Relaxed structures from a DFT study of HCO adsorbed on Rh(111)

They can include metastable forms and reference structures, such as a clean host or a free molecule. Learned potentials proposed many of the starting structures, and made any amorphous part.

A slab (CHORh64), relaxed in rev-vdW-DF2 with the first 32 atoms held:
67
Lattice="10.7803 0 0 -5.3901 9.336 0 0 0 22.5" pbc="T T F"
Rh 0 1.556 6
Rh 2.695 1.556 6
Rh 5.39 1.556 6
Rh 8.085 1.556 6
Rh -1.347 3.89 6
Rh 1.347 3.89 6
Rh 4.043 3.89 6
Rh 6.738 3.89 6
Rh -2.695 6.224 6
Rh 0 6.224 6
Rh 2.695 6.224 6
Rh 5.39 6.224 6
Rh -4.043 8.558 6
Rh -1.348 8.558 6
Rh 1.348 8.558 6
Rh 4.043 8.558 6
Rh 1.347 0.778 8.2
Rh 4.043 0.778 8.2
Rh 6.738 0.778 8.2
Rh 9.433 0.778 8.2
Rh 0 3.112 8.2
Rh 2.695 3.112 8.2
Rh 5.39 3.112 8.2
Rh 8.085 3.112 8.2
Rh -1.347 5.446 8.2
Rh 1.347 5.446 8.2
Rh 4.043 5.446 8.2
Rh 6.738 5.446 8.2
Rh -2.695 7.78 8.2
Rh 0 7.78 8.2
Rh 2.695 7.78 8.2
Rh 5.39 7.78 8.2
Rh 2.69 0 10.37
Rh 5.391 0.003 10.361
Rh 10.77 0.002 10.361
Rh 1.335 2.33 10.363
Rh 4.045 2.33 10.361
Rh 6.747 2.322 10.385
Rh 9.414 2.322 10.387
Rh -0.007 4.668 10.363
Rh 2.689 4.671 10.361
Rh 5.386 4.667 10.367
Rh 8.079 4.668 10.362
Rh -1.35 7.004 10.364
Rh 1.348 7.006 10.366
Rh 4.033 7.007 10.364
Rh 6.729 7.005 10.363
Rh 2.689 9.327 10.369
Rh 0.014 1.568 12.525
Rh 2.686 1.553 12.528
Rh 5.357 1.569 12.526
Rh -1.346 3.913 12.528
Rh 1.341 3.887 12.527
Rh 4.029 3.89 12.526
Rh 6.721 3.918 12.528
Rh -2.703 6.233 12.528
Rh -0.013 6.226 12.533
Rh 2.688 6.191 12.52
Rh 5.381 6.224 12.534
Rh -4.062 8.558 12.531
Rh -1.343 8.555 12.53
Rh 8.075 1.609 12.593
Rh 1.336 8.537 12.632
Rh 4.04 8.538 12.631
C 2.69 8.921 14.164
O 8.072 0.832 14.507
H 2.688 8.191 15

A slab (CHORh64), relaxed in rev-vdW-DF2 with the first 32 atoms held:
67
Lattice="10.7803 0 0 -5.3901 9.336 0 0 0 22.5" pbc="T T F"
Rh 0 1.556 6
Rh 2.695 1.556 6
Rh 5.39 1.556 6
Rh 8.085 1.556 6
Rh -1.347 3.89 6
Rh 1.347 3.89 6
Rh 4.043 3.89 6
Rh 6.738 3.89 6
Rh -2.695 6.224 6
Rh 0 6.224 6
Rh 2.695 6.224 6
Rh 5.39 6.224 6
Rh -4.043 8.558 6
Rh -1.348 8.558 6
Rh 1.348 8.558 6
Rh 4.043 8.558 6
Rh 1.347 0.778 8.2
Rh 4.043 0.778 8.2
Rh 6.738 0.778 8.2
Rh 9.433 0.778 8.2
Rh 0 3.112 8.2
Rh 2.695 3.112 8.2
Rh 5.39 3.112 8.2
Rh 8.085 3.112 8.2
Rh -1.347 5.446 8.2
Rh 1.347 5.446 8.2
Rh 4.043 5.446 8.2
Rh 6.738 5.446 8.2
Rh -2.695 7.78 8.2
Rh 0 7.78 8.2
Rh 2.695 7.78 8.2
Rh 5.39 7.78 8.2
Rh -1.35 2.343 10.366
Rh 1.341 2.345 10.361
Rh 4.035 2.341 10.364
Rh 6.733 2.339 10.362
Rh -2.695 4.673 10.367
Rh -0.003 4.683 10.373
Rh 2.686 4.684 10.377
Rh 5.383 4.673 10.365
Rh -1.345 7.002 10.372
Rh 1.334 7.003 10.372
Rh 4.018 6.994 10.398
Rh 6.734 7.004 10.37
Rh -2.696 9.332 10.364
Rh -0.003 9.335 10.36
Rh 2.689 9.333 10.365
Rh 5.385 9.333 10.362
Rh -0.006 1.555 12.528
Rh 2.687 1.556 12.528
Rh 5.379 1.565 12.526
Rh 8.084 1.564 12.53
Rh -1.361 3.888 12.536
Rh 1.342 3.855 12.517
Rh 4.048 3.88 12.529
Rh 6.733 3.892 12.53
Rh -2.693 6.224 12.534
Rh 5.402 6.227 12.532
Rh -4.046 8.563 12.531
Rh -1.359 8.571 12.529
Rh 1.338 8.605 12.517
Rh 4.046 8.573 12.526
Rh 2.71 6.229 12.612
Rh 0.006 6.224 12.701
C 0.782 6.235 14.46
O 2.023 6.241 14.637
H 0.137 6.244 15.365

A slab (CHORh64), relaxed in rev-vdW-DF2 with the first 32 atoms held:
67
Lattice="10.7803 0 0 -5.3901 9.336 0 0 0 22.5" pbc="T T F"
Rh 0 1.556 6
Rh 2.695 1.556 6
Rh 5.39 1.556 6
Rh 8.085 1.556 6
Rh -1.347 3.89 6
Rh 1.347 3.89 6
Rh 4.043 3.89 6
Rh 6.738 3.89 6
Rh -2.695 6.224 6
Rh 0 6.224 6
Rh 2.695 6.224 6
Rh 5.39 6.224 6
Rh -4.043 8.558 6
Rh -1.348 8.558 6
Rh 1.348 8.558 6
Rh 4.043 8.558 6
Rh 1.347 0.778 8.2
Rh 4.043 0.778 8.2
Rh 6.738 0.778 8.2
Rh 9.433 0.778 8.2
Rh 0 3.112 8.2
Rh 2.695 3.112 8.2
Rh 5.39 3.112 8.2
Rh 8.085 3.112 8.2
Rh -1.347 5.446 8.2
Rh 1.347 5.446 8.2
Rh 4.043 5.446 8.2
Rh 6.738 5.446 8.2
Rh -2.695 7.78 8.2
Rh 0 7.78 8.2
Rh 2.695 7.78 8.2
Rh 5.39 7.78 8.2
Rh 2.692 0.001 10.365
Rh 5.385 0.003 10.363
Rh 8.077 0.004 10.352
Rh 1.344 2.331 10.365
Rh 4.039 2.334 10.367
Rh 6.733 2.336 10.365
Rh 9.429 2.333 10.364
Rh -0.007 4.673 10.359
Rh 2.694 4.673 10.363
Rh 5.387 4.668 10.355
Rh 8.077 4.675 10.364
Rh -1.359 7.008 10.369
Rh 1.345 7.005 10.364
Rh 4.045 7.006 10.375
Rh 6.73 7.006 10.379
Rh 5.389 9.331 10.375
Rh -0.009 1.595 12.534
Rh 2.685 1.573 12.53
Rh 5.387 1.564 12.53
Rh 8.082 1.559 12.527
Rh -1.353 3.892 12.525
Rh 1.343 3.893 12.525
Rh 4.036 3.897 12.524
Rh 6.727 3.901 12.524
Rh 0.004 6.221 12.53
Rh 2.659 6.214 12.532
Rh -1.33 8.576 12.546
Rh 1.343 8.562 12.523
Rh -2.671 6.186 12.558
Rh 5.368 6.206 12.607
Rh -4.062 8.581 12.641
Rh 4.008 8.579 12.609
H -2.654 7.798 13.54
C 5.331 7.787 13.996
O 5.317 7.753 15.182
